Relaxed surfaces of Cs2BaGa4Zn4Sb8O32 (P2)

Miller indices refer to the conventional cell with roughly a = 10.2 Å, b = 6.2 Å, c = 10.3 Å, beta = 90.2°. A slab's termination, or an adsorbate's site, needn't be the most stable one. Unless it was free, the lattice is the bulk crystal's, which may come from another functional.

A (021) slab (4 Ba, 8 Cs, 16 Ga, 128 O, 32 Sb and 16 Zn atoms), relaxed in r2SCAN with the first 87 atoms held:
204
Lattice="10.2453 0 0 -0.0076 21.322 0 0 0 30.513" pbc="T T F"
O 6.715 6.758 12.46
Zn 8.729 2.933 12.791
Sb 3.402 8.251 12.789
Ga 8.604 13.605 12.789
Sb 3.357 18.935 12.782
O 6.714 20.066 13.045
O 1.658 3.977 13.117
O 1.79 14.681 13.117
Ba 5.121 4.417 13.234
O 6.733 9.36 13.21
Cs -0.004 9.75 13.225
Cs 5.117 15.078 13.232
O 3.516 20.797 13.269
O 8.584 4.846 13.383
O 3.505 10.081 13.431
O 8.444 15.472 13.359
Sb 6.881 0.559 13.685
Zn 1.512 5.893 13.699
Sb 6.835 11.236 13.704
Ga 1.63 16.547 13.691
O 3.511 2.054 14.025
O 8.701 7.325 14.127
O 8.627 17.935 14.132
Sb 1.561 2.291 14.229
O 4.691 7.535 14.202
Sb 1.578 12.994 14.237
O 7.196 13.105 14.205
O 9.883 13.066 14.166
O 4.634 18.354 14.238
O 7.21 2.393 14.319
O 9.881 2.366 14.346
Ga 6.659 7.719 14.255
O 2.103 7.837 14.278
O 3.523 12.656 14.268
O 2.062 18.489 14.295
Zn 6.62 18.469 14.277
O 0.351 16.221 15.133
O 3.038 16.167 15.144
Zn 3.618 0.107 15.184
O 8.176 0.08 15.188
O 5.603 0.224 15.217
Sb 8.681 5.619 15.249
O 6.731 5.929 15.213
O 8.135 10.743 15.169
Ga 3.579 10.853 15.216
Sb 8.656 16.24 15.233
O 0.361 5.492 15.304
O 3.031 5.484 15.267
O 5.546 11.036 15.275
O 1.536 11.252 15.331
O 1.611 0.63 15.364
O 6.711 16.503 15.448
Ga 8.608 2.028 15.777
Sb 3.36 7.358 15.77
Zn 8.725 12.678 15.779
Sb 3.398 17.996 15.777
O 6.718 8.489 16.033
O 1.794 3.103 16.105
O 1.654 13.722 16.105
Cs 5.121 3.501 16.219
Ba 5.117 14.161 16.222
O 6.729 19.104 16.198
Cs -0.008 19.495 16.213
O 8.448 3.895 16.347
O 3.52 9.22 16.257
O 8.58 14.591 16.371
O 3.501 19.826 16.419
Ga 1.634 4.969 16.679
Sb 6.877 10.304 16.673
Zn 1.508 15.638 16.687
Sb 6.832 20.98 16.692
O 3.507 11.799 17.013
O 8.631 6.358 17.12
O 8.698 17.07 17.114
Sb 1.582 1.417 17.225
O 7.2 1.528 17.193
O 9.887 1.489 17.154
O 4.638 6.777 17.226
Sb 1.557 12.036 17.217
O 4.687 17.28 17.19
Ga 6.655 17.464 17.243
O 3.527 1.078 17.256
O 2.066 6.912 17.282
Zn 6.624 6.892 17.264
O 7.206 12.138 17.307
O 9.877 12.111 17.333
O 2.099 17.582 17.266
O 3.566 14.107 8.206
Sb 1.651 14.715 8.262
O 7.372 17.399 8.256
O 9.562 15.292 8.467
O 3.46 20.936 8.829
O 3.814 17.649 8.929
Sb 9.017 17.103 9.04
O 3.272 10.753 9.108
O 0.457 17.925 9.121
Cs 5.004 4.848 9.227
Ba 5.566 15.637 9.236
O 5.401 1.879 9.271
O 2.542 7.444 9.273
O 8.353 12.445 9.35
Ga 3.768 12.644 9.327
Zn 3.548 1.52 9.404
O 5.576 12.753 9.403
O 1.421 13.054 9.372
O 1.737 1.979 9.529
Sb 3.67 19.322 9.682
Sb 3.195 9.097 9.937
Zn 8.779 14.193 9.896
Cs 10.098 21.116 9.998
O 1.965 4.74 10.125
O 6.691 10.167 10.052
O 1.831 15.462 10.155
O 6.817 20.948 10.187
Sb 6.928 11.981 10.573
O 8.42 16.1 10.607
Sb 6.565 1.483 10.743
Zn 1.471 17.333 10.747
Ga 1.796 6.395 10.77
O 8.564 7.801 10.892
O 8.573 18.684 10.9
Sb 1.525 3.105 11.105
O 3.482 13.325 11.078
O 2.255 19.328 11.056
O 9.881 3.199 11.208
O 6.865 3.302 11.239
O 4.628 8.615 11.162
Sb 1.565 13.787 11.247
O 4.833 19.229 11.247
O 3.538 2.697 11.288
Zn 6.874 8.761 11.285
O 7.263 13.853 11.278
Ga 6.837 19.415 11.318
O 9.93 13.935 11.449
O 2.038 8.948 11.453
O 0.392 6.433 12.057
O 3.134 6.443 12.114
O 8.049 1.038 12.153
O 5.612 11.733 12.215
O 6.691 17.58 12.25
O 5.44 1.099 12.34
Sb 8.669 6.531 12.273
O 8.175 11.607 12.251
O 0.309 17.088 12.311
O 2.967 17.099 12.268
Sb 8.607 17.188 12.263
Ga 3.526 1.175 12.41
O 1.555 1.388 12.417
Zn 3.703 11.821 12.423
O 1.61 12.148 12.412
O 8.21 9.535 17.984
O 3.21 15.205 18.028
O 0.326 4.547 18.064
O 6.657 15.691 18.126
O 3.025 4.559 18.156
Sb 8.67 4.71 18.2
Zn 3.327 9.667 18.15
O 1.555 10.346 18.157
O 0.312 15.3 18.221
O 8.134 20.532 18.19
O 5.505 20.753 18.219
O 5.614 9.997 18.31
Sb 8.646 15.388 18.33
Ga 3.543 20.476 18.256
O 6.739 5.111 18.376
O 1.497 21.029 18.36
Zn 8.662 1.199 18.643
Ga 8.557 12.124 18.651
Sb 3.428 6.397 18.891
Sb 3.427 17.057 18.858
O 1.802 12.933 19.011
O 1.645 2.227 19.139
O 6.601 18.352 19.081
Ga 1.766 14.716 19.207
O 8.4 3.052 19.315
O 8.369 13.751 19.344
O 3.497 18.928 19.304
O 3.566 8.262 19.395
Ba 4.864 2.527 19.542
Sb 7.044 9.47 19.509
Sb 6.843 20.153 19.619
Zn 1.345 4.253 19.733
Cs 0.316 8.219 19.651
O 3.511 0.3 19.99
O 8.716 5.539 20.021
Cs 5.026 13.294 19.986
O 8.411 16.374 19.991
Zn 6.577 16.597 19.992
O 6.851 0.773 20.093
O 4.807 5.696 20.086
O 2.013 5.988 20.14
O 2.125 16.269 20.136
O 4.77 16.383 20.127
Sb 1.541 0.526 20.185
O 9.745 0.566 20.232
Ga 6.624 5.791 20.182
O 7.806 11.076 20.17
O 7.039 7.777 20.267
Sb 8.664 3.72 21.175
O 0.282 3.749 21.335
O 7.721 20.05 21.343
Ga 8.241 0.545 21.382
O 6.913 4.453 21.497
O 8.297 2.125 22.24

A (310) slab (4 Ba, 8 Cs, 16 Ga, 128 O, 32 Sb and 16 Zn atoms), relaxed in r2SCAN with the first 95 atoms held:
204
Lattice="10.1926 0 0 0.0038 21.3675 0 0 0 30.613" pbc="T T F"
Ga 1.642 10.052 12.456
O 8.672 13.525 12.628
O 1.671 6.332 12.726
O 6.716 11.739 12.751
O 3.466 18.882 12.783
O 7.124 4.321 12.914
O 9.812 4.355 12.92
Sb 3.402 15.124 12.948
Sb 8.655 11.52 13.008
Sb 1.542 4.349 13.098
O 0.385 11.374 13.11
O 3.073 11.35 13.084
Sb 6.795 0.759 13.166
O 3.481 4.251 13.421
O 8.364 9.521 13.432
O 6.735 18.534 13.421
O 1.521 2.37 13.451
Zn 8.646 5.845 13.626
Zn 6.648 16.531 13.639
O 2.057 16.509 13.657
Ba 5.098 9.306 13.803
O 4.645 16.466 13.769
O 8.14 2.104 13.949
O 5.552 2.175 13.853
Zn 3.549 2.101 13.977
Zn 1.55 12.772 13.982
O 8.676 16.234 14.15
O 3.447 0.093 14.199
O 1.832 9.111 14.184
O 6.7 14.367 14.2
Sb 3.359 17.88 14.43
O 9.817 7.241 14.513
O 7.11 7.29 14.518
Sb 8.634 14.255 14.55
Cs 0.004 21.353 14.547
Sb 1.562 7.123 14.567
Sb 6.837 3.495 14.685
O 0.38 14.273 14.678
O 3.087 14.304 14.716
O 6.75 21.118 14.826
O 3.496 6.889 14.851
O 8.526 12.279 14.878
O 1.524 5.112 14.991
O 5.511 4.972 15.226
Ga 8.555 8.576 15.158
O 2.104 19.236 15.227
Ga 6.638 19.211 15.242
Cs 5.098 12.047 15.3
Ga 3.558 4.898 15.367
O 8.092 4.899 15.396
O 4.686 19.133 15.381
Ga 1.642 15.537 15.453
O 8.672 19.01 15.625
O 1.671 11.817 15.723
O 6.716 17.224 15.748
O 3.462 2.999 15.78
O 7.124 9.806 15.911
O 9.812 9.84 15.917
Sb 3.402 20.609 15.945
Sb 8.655 17.005 16.005
Sb 1.542 9.834 16.095
O 3.073 16.835 16.081
O 0.385 16.859 16.107
Sb 6.795 6.244 16.163
O 6.731 2.651 16.418
O 1.521 7.855 16.448
O 3.481 9.736 16.418
O 8.364 15.006 16.429
Zn 6.644 0.649 16.636
Zn 8.646 11.33 16.623
O 2.053 0.627 16.654
O 4.641 0.584 16.766
O 5.552 7.66 16.85
Ba 5.098 14.791 16.8
O 8.14 7.589 16.946
Zn 3.549 7.586 16.974
Zn 1.55 18.257 16.979
O 8.672 0.351 17.147
O 3.447 5.578 17.196
O 1.832 14.596 17.181
O 6.7 19.852 17.197
Sb 3.355 1.997 17.427
Cs 0 5.47 17.544
O 9.817 12.726 17.51
O 7.11 12.775 17.515
Sb 8.634 19.74 17.547
Sb 1.562 12.608 17.564
Sb 6.837 8.98 17.682
O 0.38 19.758 17.674
O 3.087 19.789 17.713
O 6.746 5.236 17.823
O 3.496 12.374 17.847
O 8.526 17.764 17.875
O 1.524 10.597 17.988
Ga 8.555 14.061 18.155
O 1.971 19.641 8.187
O 10.014 17.774 8.428
O 1.846 15.796 8.676
Sb 1.708 17.744 8.709
O 7.547 17.338 8.821
O 3.626 17.532 9.048
O 5.283 15.383 9.139
O 2.396 7.959 9.432
Ga 3.456 15.302 9.524
Ga 8.799 18.753 9.487
O 1.758 1.059 9.67
O 9.911 20.397 9.727
O 3.255 13.446 9.764
Sb 3.337 9.55 10.041
O 7.396 20.198 9.967
Sb 1.653 20.446 9.971
Sb 6.397 16.573 10.062
O 6.664 12.907 10.473
O 3.517 20.26 10.545
O 4.673 11.027 10.553
O 1.532 18.443 10.55
Zn 8.732 0.264 10.652
O 2.055 10.936 10.664
Zn 6.652 11.054 10.777
Zn 3.6 18.197 10.939
O 5.614 18.109 10.955
Ba 4.918 3.064 11.054
Zn 1.673 7.417 11.141
O 6.728 9.056 11.065
O 1.905 3.688 11.224
O 8.709 10.734 11.15
Cs 10.131 15.76 11.241
O 8.417 18.143 11.248
O 9.756 1.897 11.329
O 3.448 16.06 11.271
Sb 3.339 12.447 11.367
Sb 1.544 1.726 11.496
O 7.15 1.873 11.525
O 0.373 8.785 11.638
Sb 8.583 8.761 11.629
O 6.836 15.608 11.689
Sb 6.995 19.381 11.705
O 8.425 6.898 11.82
O 3.199 8.794 11.844
O 3.495 1.405 11.95
Cs 5.467 6.46 11.859
O 1.444 21.141 11.943
Ga 6.635 13.719 12.156
O 5.575 20.873 12.249
Ga 8.604 3.015 12.306
O 2.082 13.754 12.255
O 4.673 13.661 12.373
Ga 3.576 20.798 12.363
O 8.166 20.877 12.482
O 2.055 3.304 18.158
Ga 6.667 3.329 18.25
O 5.515 10.415 18.257
Ga 1.589 21.089 18.295
O 4.652 3.217 18.363
O 8.12 10.374 18.375
Ga 3.553 10.378 18.464
O 6.725 1.36 18.686
O 8.776 3.012 18.66
O 7.012 15.305 18.811
O 1.778 17.208 18.79
Sb 3.353 4.703 18.93
O 3.357 8.476 18.881
Cs 4.7 17.557 18.851
Sb 1.601 15.343 18.992
O 9.836 15.314 18.961
O 3.032 0.902 19.079
Sb 8.674 1.048 19.084
Sb 6.816 11.684 19.237
O 0.45 0.844 19.288
O 6.773 8.027 19.335
O 1.475 13.348 19.448
O 8.291 20.451 19.399
Ba 5.29 20.952 19.392
O 2.062 6.115 19.536
Zn 8.535 16.693 19.467
Zn 6.693 6.011 19.643
O 3.43 15.04 19.599
O 4.686 5.95 19.72
Zn 3.549 13.022 19.826
Zn 1.499 2.462 19.935
O 5.512 13.041 19.947
O 8.746 5.691 20.036
O 8.138 13.149 19.96
O 6.723 3.876 20.098
O 3.338 11.162 20.145
Sb 3.689 7.459 20.49
Sb 8.603 3.706 20.645
O 2.903 3.873 20.664
Sb 6.87 14.583 20.655
O 0.373 3.781 20.83
Cs 0.121 10.61 20.806
O 6.941 10.633 20.836
O 8.521 1.731 20.933
Ga 6.73 8.757 21.085
Ga 1.504 5.367 21.221
O 7.945 16.159 21.175
O 4.854 8.647 21.379
O 6.693 6.68 21.654
Sb 8.626 6.497 21.828
O 8.508 8.439 21.79
O 2.91 6.541 21.961
O 0.298 6.39 22.216
O 8.299 4.553 22.398
Cs 5.156 4.463 22.724

A (013) slab (4 Ba, 8 Cs, 16 Ga, 128 O, 32 Sb and 16 Zn atoms), relaxed in r2SCAN with the first 138 atoms held:
204
Lattice="10.2453 0 0 -0.0038 21.3423 0 0 0 32.8962" pbc="T T F"
O 6.733 21.089 12.419
O 3.527 6.851 12.497
Sb 6.881 3.488 12.568
O 3.042 14.237 12.595
O 0.354 14.283 12.625
Cs 0 0.015 12.703
Sb 1.582 7.114 12.712
O 9.887 7.216 12.711
Sb 8.66 14.227 12.71
Sb 3.36 17.868 12.846
O 6.715 14.264 13.048
O 3.509 0.107 13.082
O 1.794 9.103 13.092
O 8.631 16.208 13.11
Zn 3.618 2.116 13.322
O 8.176 2.094 13.306
Zn 1.512 12.78 13.327
O 5.603 2.177 13.427
Cs 5.121 9.307 13.452
O 4.638 16.433 13.48
Zn 8.729 5.809 13.591
O 2.066 16.49 13.614
Zn 6.624 16.489 13.587
O 1.611 2.364 13.817
O 8.448 9.498 13.819
O 6.718 18.491 13.826
O 3.511 4.318 13.858
Sb 6.839 0.74 14.085
Sb 1.561 4.344 14.169
O 0.361 11.369 14.192
O 3.031 11.39 14.16
Sb 8.681 11.498 14.242
O 9.881 4.316 14.304
O 7.21 4.354 14.304
Sb 3.402 15.1 14.327
O 6.731 11.745 14.433
O 3.52 18.856 14.497
O 1.658 6.327 14.555
O 8.701 13.503 14.635
Ga 1.634 10.034 14.808
O 4.691 13.6 14.835
O 8.135 20.706 14.787
Ba 5.121 6.559 14.946
Ga 3.579 20.751 14.898
Ga 6.659 13.694 15.003
Ga 8.608 3.073 15.09
O 2.103 13.763 15.101
O 5.546 20.84 15.067
O 1.536 20.956 15.258
O 8.584 6.761 15.354
O 6.733 15.597 15.404
O 3.527 1.359 15.482
O 3.042 8.746 15.58
O 0.354 8.792 15.61
Sb 6.877 19.339 15.553
Sb 1.582 1.623 15.697
O 9.887 1.725 15.696
Sb 8.66 8.736 15.695
Cs -0.004 15.865 15.688
O 7.2 1.725 15.751
Sb 3.36 12.376 15.831
O 6.715 8.773 16.033
O 1.794 3.612 16.077
O 8.631 10.716 16.095
O 3.505 15.958 16.067
Zn 1.512 7.288 16.312
O 8.172 17.945 16.291
Zn 3.614 17.967 16.307
Cs 5.121 3.815 16.437
O 5.6 18.027 16.412
O 4.638 10.942 16.465
Zn 8.729 0.318 16.576
O 2.066 10.999 16.599
Zn 6.624 10.997 16.572
O 8.448 4.007 16.804
O 6.718 12.999 16.811
O 1.607 18.215 16.802
O 3.507 20.169 16.843
O 3.031 5.898 17.145
Sb 6.835 16.591 17.07
O 0.361 5.878 17.177
Sb 8.681 6.007 17.227
Sb 1.557 20.195 17.154
Sb 3.402 9.609 17.312
O 7.206 20.205 17.289
O 9.877 20.167 17.29
O 6.731 6.253 17.418
O 1.658 0.835 17.54
O 3.52 13.364 17.482
O 8.701 8.011 17.62
Ga 1.634 4.542 17.793
O 4.691 8.109 17.821
O 8.135 15.214 17.772
Ba 5.121 1.067 17.931
Ga 3.579 15.259 17.883
Ga 6.659 8.202 17.988
O 2.103 8.271 18.086
O 5.546 15.349 18.052
Ga 8.604 18.924 18.075
O 1.536 15.464 18.243
O 8.584 1.27 18.339
O 6.733 10.106 18.389
Sb 6.877 13.847 18.538
O 3.523 17.21 18.467
O 0.354 3.3 18.595
O 3.042 3.254 18.565
Sb 8.66 3.244 18.68
Cs 10.242 10.374 18.673
Sb 1.578 17.473 18.682
O 7.196 17.575 18.736
O 9.883 17.575 18.681
Sb 3.36 6.885 18.816
O 6.715 3.281 19.018
O 8.631 5.225 19.081
O 3.505 10.466 19.052
O 1.79 19.462 19.062
Zn 1.512 1.797 19.297
Zn 3.614 12.475 19.292
O 8.172 12.454 19.276
O 4.638 5.45 19.45
O 5.6 12.536 19.397
Cs 5.117 19.666 19.422
O 2.066 5.507 19.584
Zn 6.624 5.506 19.557
Zn 8.725 16.168 19.561
O 6.718 7.508 19.796
O 1.607 12.723 19.787
O 3.507 14.677 19.828
O 8.444 19.858 19.789
Sb 6.835 11.1 20.055
Sb 1.557 14.704 20.139
O 0.361 0.386 20.162
Sb 8.681 0.515 20.212
Sb 3.402 4.117 20.297
O 7.206 14.713 20.275
O 9.877 14.675 20.275
O 6.731 0.762 20.403
O 3.52 7.873 20.467
O 2.637 1.123 8.405
Ga 1.729 21.096 9.139
Ba 5.13 18.418 9.196
O 0.426 19.647 9.248
O 8.564 17.748 9.316
Sb 4.021 2.163 9.634
O 2.998 19.604 9.593
O 8.704 0.195 9.817
Sb 8.773 19.663 9.844
O 6.815 19.758 10.148
O 4.712 0.397 10.4
Cs 5.363 15.046 10.408
Zn 1.509 18.309 10.386
Zn 6.996 0.763 10.708
O 8.373 14.972 10.833
O 1.922 0.361 10.856
O 6.595 2.568 10.856
O 0.383 16.751 10.987
O 2.981 16.794 11.145
Sb 8.651 16.903 11.179
O 3.431 3 11.309
O 6.717 17.283 11.42
Sb 3.406 20.642 11.382
O 8.87 18.888 11.671
O 4.687 19.052 11.795
O 8.25 4.757 12.01
Ga 1.545 15.635 11.987
Ga 3.7 4.866 12.089
O 2.099 19.179 12.101
Ga 6.678 19.224 12.108
O 5.52 4.898 12.201
O 1.657 5.082 12.223
O 8.553 12.295 12.342
Ba 5.115 12.373 12.556
O 1.543 16.67 20.503
O 8.637 2.531 20.651
O 4.714 2.708 20.699
O 8.129 9.706 20.722
Ga 6.529 2.685 20.784
O 1.999 2.857 20.864
Ga 3.564 9.811 20.884
Ga 8.614 13.386 20.931
O 5.533 9.859 20.954
O 1.425 10.006 21.197
O 3.477 11.679 21.335
O 6.905 4.489 21.51
Sb 6.787 8.413 21.484
O 7.332 12.089 21.692
Sb 1.619 12.106 21.777
O 9.87 12.164 21.798
O 3.408 5.099 21.992
O 1.747 14.024 22.029
Cs 0.236 4.81 22.082
O 8.13 6.98 22.073
Zn 3.413 7.013 22.262
O 5.554 7.108 22.432
Zn 8.663 10.737 22.493
O 3.48 9.072 22.713
Sb 1.543 9.288 23.011
Sb 6.833 5.719 23.065
O 1.569 7.378 23.097
O 7.31 9.246 23.2
O 9.875 9.307 23.555
O 1.636 11.171 23.554
Ga 8.615 7.993 23.714
O 8.012 6.491 24.57
